Relaxed structures: GaHfN2F

In GaHfN2F, every N atom was replaced by P or As. Each began in the structure of GaHfN2F, and the atoms and the lattice relaxed within its symmetry.

GaHfN2F (P-6m2), unstable to distortion according to a learned potential, relaxed in PBEsol (VASP):
{"group": "P-6m2", "cell": {"a": 3.385, "c": 6.06}, "sites": [["F", "1e", "2/3", "1/3", 0], ["Ga", "1c", "1/3", "2/3", 0], ["Hf", "1f", "2/3", "1/3", 0.5], ["N", "2h", "1/3", "2/3", 0.308]]}
